Relaxed point defects in Ac2HfTe5 (Pnma)

Each is one defect in a periodic cell, named by the atoms that it adds and removes. Nearby atoms may have rearranged, and its site needn't be the most stable one. Unless it was free, the lattice is the bulk crystal's, which may come from another functional.

One interstitial H atom (Ac16HHf8Te40, charge +1), relaxed in r2SCAN:
65
Lattice="0 9.4309 -8.4825 0 9.4309 8.4825 13.138 0 0" pbc="T T T"
Ac 2.189 9.449 -7.911
Te 5.677 9.099 -6.968
Te 12.25 9.1 -5.762
Te 2.668 11.81 -5.484
Te 2.454 7.08 -5.349
Ac 8.837 9.44 -4.942
Hf 12.979 11.801 -4.859
Te 6.441 11.784 -4.781
Te 6.686 7.114 -3.686
Ac 4.241 9.445 -3.686
Ac 4.266 4.742 -3.624
Hf 0.073 7.076 -3.612
Ac 4.307 14.155 -3.63
Te 10.563 11.775 -3.119
Te 10.396 7.101 -2.987
Te 0.823 4.382 -2.724
Te 0.823 9.783 -2.723
Te 0.821 13.807 -2.723
Te 7.234 9.488 -1.784
Te 7.386 4.354 -1.494
Te 7.345 13.831 -1.456
Te 3.824 7.084 -1.226
Te 3.824 16.515 -1.234
Te 4.016 2.374 -1.099
Te 4.045 11.805 -1.077
H 7.316 10.956 -0.737
Ac 10.894 4.738 -0.577
Ac 10.959 9.425 -0.57
Ac 10.874 14.151 -0.583
Hf 6.642 16.552 -0.615
Hf 6.61 6.942 -0.519
Te 0.104 7.08 -0.548
Te 0.072 16.512 -0.55
Hf 6.414 2.352 0.641
Te 12.991 2.372 0.557
Ac 2.193 4.72 0.592
Ac 2.221 9.445 0.608
Te 13.005 11.799 0.564
Ac 2.188 14.163 0.583
Hf 6.346 11.975 0.762
Te 9.063 7.105 1.111
Te 9.061 16.501 1.097
Te 9.246 2.398 1.219
Te 9.206 11.771 1.211
Te 5.73 9.164 1.514
Te 5.656 5.047 1.552
Te 5.659 14.623 1.607
Te 12.23 5.067 2.742
Te 12.244 9.097 2.735
Te 12.233 14.49 2.732
Te 2.69 11.815 3.003
Te 2.485 7.083 3.142
Hf 12.998 11.788 3.622
Ac 8.778 4.727 3.667
Ac 8.757 9.451 3.658
Ac 8.828 14.147 3.661
Te 6.433 11.854 3.766
Te 6.653 7.08 4.804
Ac 4.313 9.446 4.835
Hf 0.083 7.077 4.871
Te 10.603 11.799 5.353
Te 10.393 7.083 5.49
Te 0.841 9.779 5.753
Te 7.391 9.795 6.977
Ac 10.883 9.442 7.886

One interstitial H atom (Ac16HHf8Te40, charge -1), loosely relaxed in r2SCAN:
65
Lattice="0 9.4309 -8.4825 0 9.4309 8.4825 13.138 0 0" pbc="T T T"
Ac 2.174 9.415 -7.941
Te 5.345 8.969 -7.012
H 7.639 10.201 -6.884
Te 12.289 9.115 -5.767
Te 2.709 11.784 -5.508
Te 2.459 7.019 -5.339
Ac 8.818 9.529 -4.937
Hf 13.031 11.831 -4.888
Te 6.47 11.747 -4.733
Te 6.698 7.093 -3.702
Ac 4.316 9.389 -3.718
Ac 4.339 14.137 -3.704
Ac 4.367 4.704 -3.628
Hf 0.105 7.082 -3.607
Te 10.64 11.825 -3.123
Te 10.423 7.133 -3.018
Te 0.873 4.38 -2.729
Te 0.867 9.786 -2.748
Te 0.892 13.805 -2.747
Te 7.468 4.362 -1.507
Te 7.459 9.762 -1.49
Te 7.406 13.807 -1.493
Te 3.802 16.451 -1.311
Te 3.895 7.086 -1.238
Te 4.137 2.333 -1.089
Te 4.061 11.77 -1.135
Ac 10.957 4.792 -0.623
Hf 6.718 7.042 -0.624
Te 0.153 7.101 -0.554
Ac 10.898 9.447 -0.584
Ac 10.851 14.158 -0.56
Hf 6.606 16.49 -0.587
Te 0.063 16.48 -0.548
Te 13.059 2.409 0.532
Te 13.02 11.801 0.546
Ac 2.318 4.695 0.555
Ac 2.252 9.45 0.561
Hf 6.448 11.748 0.635
Ac 2.233 14.134 0.562
Hf 6.646 2.135 0.763
Te 9.108 7.106 1.126
Te 9.031 16.507 1.138
Te 9.46 2.592 1.257
Te 9.267 11.794 1.267
Te 5.785 4.992 1.53
Te 5.71 9.063 1.523
Te 5.664 14.445 1.519
Te 12.293 5.104 2.74
Te 12.267 9.103 2.727
Te 12.235 14.485 2.744
Te 2.708 11.799 2.991
Te 2.511 7.085 3.102
Hf 13.022 11.796 3.611
Ac 8.78 4.743 3.659
Ac 8.814 9.429 3.679
Te 6.464 11.763 3.714
Ac 8.796 14.151 3.702
Te 6.659 7.099 4.819
Ac 4.301 9.436 4.825
Hf 0.117 7.063 4.868
Te 10.644 11.788 5.365
Te 10.43 7.088 5.507
Te 0.864 9.768 5.744
Te 7.506 9.716 7.059
Ac 10.886 9.465 7.949

One interstitial H atom (Ac16HHf8Te40, atomic moments summing to 0.6 μB), relaxed in r2SCAN:
65
Lattice="0 9.4309 -8.4825 0 9.4309 8.4825 13.138 0 0" pbc="T T T"
Ac 2.196 9.446 -7.91
Te 5.672 9.117 -6.965
Te 12.241 9.098 -5.751
Te 2.678 11.794 -5.483
Te 2.451 7.093 -5.356
Ac 8.803 9.406 -4.896
Hf 12.99 11.797 -4.858
Te 6.448 11.79 -4.757
Ac 4.255 4.731 -3.658
Te 6.648 7.023 -3.718
Ac 4.303 9.425 -3.677
Hf 0.086 7.079 -3.604
Ac 4.307 14.157 -3.648
Te 10.586 11.784 -3.121
Te 10.416 7.065 -2.992
Te 0.836 4.377 -2.728
Te 0.845 9.778 -2.724
Te 0.837 13.814 -2.729
Te 7.523 9.482 -1.719
Te 7.425 4.349 -1.478
Te 7.354 13.866 -1.442
Te 3.814 16.529 -1.259
Te 3.838 7.077 -1.243
Te 4.024 2.364 -1.103
Te 4.044 11.794 -1.112
H 7.168 11.127 -0.656
Ac 10.884 4.73 -0.562
Hf 6.644 6.984 -0.61
Ac 10.894 9.417 -0.571
Ac 10.853 14.144 -0.567
Te 0.064 16.514 -0.551
Hf 6.631 16.56 -0.622
Te 0.095 7.075 -0.541
Te 12.998 2.366 0.557
Ac 2.209 4.715 0.586
Ac 2.222 9.444 0.573
Te 12.988 11.788 0.55
Ac 2.187 14.158 0.562
Hf 6.423 2.373 0.652
Hf 6.292 12 0.793
Te 9.054 7.07 1.133
Te 9.045 16.497 1.112
Te 9.251 2.379 1.248
Te 9.185 11.793 1.236
Te 5.661 5.059 1.537
Te 5.715 9.151 1.482
Te 5.587 14.657 1.574
Te 12.233 5.062 2.743
Te 12.229 9.095 2.736
Te 12.25 14.49 2.728
Te 2.686 11.801 2.972
Te 2.471 7.082 3.126
Ac 8.747 9.453 3.646
Hf 12.997 11.788 3.611
Ac 8.778 4.724 3.686
Ac 8.819 14.125 3.677
Te 6.429 11.844 3.803
Te 6.643 7.091 4.789
Ac 4.305 9.441 4.802
Hf 0.078 7.082 4.872
Te 10.616 11.786 5.365
Te 10.39 7.089 5.498
Te 0.846 9.781 5.745
Te 7.403 9.798 6.983
Ac 10.869 9.436 7.906
